Relaxed structures from a DFT study of one H2O molecule on free-standing graphene with a divacancy whose 4 rim atoms are replaced by O

They can include metastable forms, forms that only their symmetry keeps from distorting, and reference structures, such as a clean host or a free molecule. Many lattices were held, and may come from another functional. Learned potentials proposed many of the starting structures, and made any amorphous part.

A sheet (66 C, 2 H and 5 O atoms), relaxed in r2SCAN+rVV10:
73
Lattice="14.7365 0 0 -7.3683 12.7622 0 0 0 14" pbc="T T F"
O 1.869 0.413 5.618
O -0.564 1.817 5.633
C 1.853 1.796 5.638
C 4.309 1.8 5.649
C 0.641 2.495 5.642
C 3.079 2.502 5.647
O 7.956 10.958 5.649
C -4.307 12.468 5.644
C 11.699 0.307 5.668
C 4.287 0.373 5.651
C 6.763 0.36 5.661
C 9.237 0.357 5.665
C 11.763 1.73 5.662
C 6.777 1.779 5.66
C 9.254 1.768 5.664
C 5.539 2.49 5.656
C 8.01 2.481 5.662
C 10.501 2.459 5.663
C 12.964 2.497 5.652
C -1.808 3.892 5.655
C 0.64 3.91 5.651
C 3.084 3.916 5.654
C 5.544 3.909 5.658
C 8.006 3.899 5.661
C 10.475 3.883 5.662
C -0.583 4.625 5.654
C 1.862 4.622 5.655
C 4.317 4.617 5.658
C 6.774 4.61 5.661
C 9.236 4.604 5.662
C 11.689 4.604 5.66
C -3.057 6.03 5.661
C -0.6 6.035 5.658
C 1.852 6.04 5.66
C 4.311 6.032 5.662
C 6.766 6.026 5.662
C 9.227 6.023 5.662
C 0.626 6.749 5.66
C 3.081 6.742 5.662
C 5.54 6.734 5.663
C 7.992 6.74 5.662
C 10.449 6.745 5.661
C -1.835 6.751 5.66
C 7.976 8.15 5.661
C -4.297 8.171 5.661
C -1.844 8.171 5.662
C 0.618 8.164 5.664
C 3.074 8.157 5.665
C 5.53 8.152 5.664
C -3.084 8.892 5.661
C -0.614 8.876 5.663
C 1.848 8.865 5.666
C 4.308 8.858 5.666
C 6.752 8.863 5.662
C 9.2 8.883 5.659
C -5.571 10.279 5.655
C -3.109 10.316 5.658
C -0.619 10.293 5.664
C 1.853 10.284 5.668
C 4.312 10.271 5.669
C 6.751 10.279 5.66
C -4.371 11.045 5.652
C -1.863 11.006 5.66
C 0.615 10.996 5.666
C 3.082 10.974 5.671
C 5.54 10.978 5.669
C -1.845 12.418 5.659
C 0.629 12.414 5.665
C 3.105 12.401 5.669
O 5.526 12.362 5.68
H -7.115 12.67 7.14
O 0.32 0.04 8.096
H 14.155 0.225 8.382

A sheet (66 C, 2 H and 5 O atoms), relaxed in r2SCAN+rVV10:
73
Lattice="14.7365 0 0 -7.3683 12.7622 0 0 0 14" pbc="T T F"
C 9.221 0.347 5.708
C 11.683 0.297 5.703
O 1.853 0.403 5.703
C 4.272 0.364 5.711
C 6.747 0.351 5.71
C 11.747 1.721 5.711
O -0.58 1.806 5.725
C 1.837 1.786 5.714
C 4.294 1.79 5.714
C 6.761 1.77 5.711
C 9.239 1.759 5.709
C 10.485 2.449 5.711
C 0.627 2.486 5.719
C 3.064 2.493 5.716
C 5.524 2.481 5.712
C 7.995 2.472 5.71
C 12.948 2.488 5.717
C -1.823 3.883 5.716
C 0.625 3.902 5.719
C 3.069 3.907 5.716
C 5.528 3.9 5.712
C 7.991 3.89 5.709
C 10.46 3.874 5.711
C -0.599 4.616 5.718
C 1.847 4.613 5.717
C 4.302 4.608 5.713
C 6.758 4.601 5.709
C 9.22 4.595 5.708
C 11.674 4.595 5.712
C -3.072 6.021 5.711
C -0.615 6.026 5.715
C 1.837 6.031 5.714
C 4.295 6.023 5.71
C 6.75 6.017 5.705
C 9.212 6.014 5.706
C -1.851 6.742 5.712
C 0.611 6.739 5.714
C 3.066 6.733 5.71
C 5.524 6.725 5.705
C 7.977 6.73 5.702
C 10.434 6.736 5.707
C 3.059 8.148 5.707
C 5.515 8.143 5.701
C 7.96 8.14 5.697
C -4.312 8.161 5.705
C -1.859 8.162 5.71
C 0.603 8.155 5.711
C 4.293 8.849 5.703
C -3.099 8.882 5.707
C -0.629 8.867 5.71
C 1.833 8.856 5.708
C 6.737 8.854 5.695
C 9.185 8.873 5.698
C -5.586 10.269 5.694
C -3.124 10.307 5.707
C -0.634 10.284 5.71
C 1.838 10.275 5.706
C 4.298 10.262 5.7
C 6.736 10.27 5.689
O 7.942 10.948 5.673
C -4.386 11.035 5.703
C -1.878 10.997 5.709
C 0.6 10.986 5.708
C 3.067 10.965 5.703
C 5.524 10.969 5.694
C -1.86 12.409 5.71
C 0.614 12.405 5.709
C 3.09 12.392 5.704
O 5.509 12.353 5.694
C -4.322 12.458 5.707
H -7.13 12.597 7.182
O -7.204 12.594 8.146
H 14.107 0.349 8.327

A sheet (66 C, 2 H and 5 O atoms), relaxed in r2SCAN+rVV10:
73
Lattice="14.7365 0 0 -7.3683 12.7622 0 0 0 14" pbc="T T F"
H 14.086 0.322 5.671
O -7.165 12.675 5.853
H -7.118 12.633 6.818
C 11.687 0.306 8.304
O 1.857 0.411 8.329
C 4.275 0.372 8.31
C 6.751 0.359 8.304
C 9.225 0.355 8.303
C 11.751 1.729 8.304
O -0.576 1.815 8.312
C 1.841 1.795 8.317
C 4.298 1.798 8.31
C 6.765 1.778 8.305
C 9.243 1.767 8.303
C 0.63 2.494 8.312
C 3.068 2.501 8.312
C 5.527 2.489 8.307
C 7.999 2.48 8.304
C 10.489 2.457 8.303
C 12.952 2.495 8.308
C -1.819 3.891 8.306
C 0.629 3.91 8.308
C 3.073 3.915 8.308
C 5.532 3.908 8.305
C 7.994 3.897 8.304
C 10.464 3.882 8.303
C -0.595 4.624 8.306
C 1.85 4.62 8.307
C 4.306 4.616 8.305
C 6.762 4.609 8.304
C 9.224 4.603 8.303
C 11.677 4.603 8.304
C -3.068 6.029 8.304
C -0.612 6.034 8.304
C 1.841 6.039 8.305
C 4.299 6.031 8.304
C 6.754 6.025 8.304
C 9.216 6.022 8.304
C 0.615 6.747 8.304
C 3.07 6.741 8.303
C 5.528 6.733 8.303
C 7.98 6.738 8.305
C 10.437 6.744 8.304
C -1.847 6.75 8.304
C 7.964 8.148 8.307
C -4.309 8.169 8.305
C -1.856 8.169 8.303
C 0.606 8.163 8.303
C 3.063 8.156 8.303
C 5.519 8.151 8.304
C -3.095 8.89 8.305
C -0.626 8.874 8.303
C 1.837 8.864 8.302
C 4.296 8.857 8.303
C 6.74 8.862 8.307
C 9.188 8.881 8.308
C -5.583 10.277 8.313
C -3.121 10.315 8.306
C -0.63 10.292 8.303
C 1.841 10.282 8.302
C 4.301 10.27 8.303
C 6.739 10.278 8.311
C -4.383 11.043 8.311
C -1.874 11.005 8.305
C 0.603 10.994 8.302
C 3.071 10.973 8.302
C 5.528 10.977 8.306
O 7.945 10.956 8.325
C -1.856 12.416 8.306
C 0.617 12.413 8.303
C 3.093 12.4 8.303
O 5.513 12.361 8.302
C -4.319 12.466 8.315
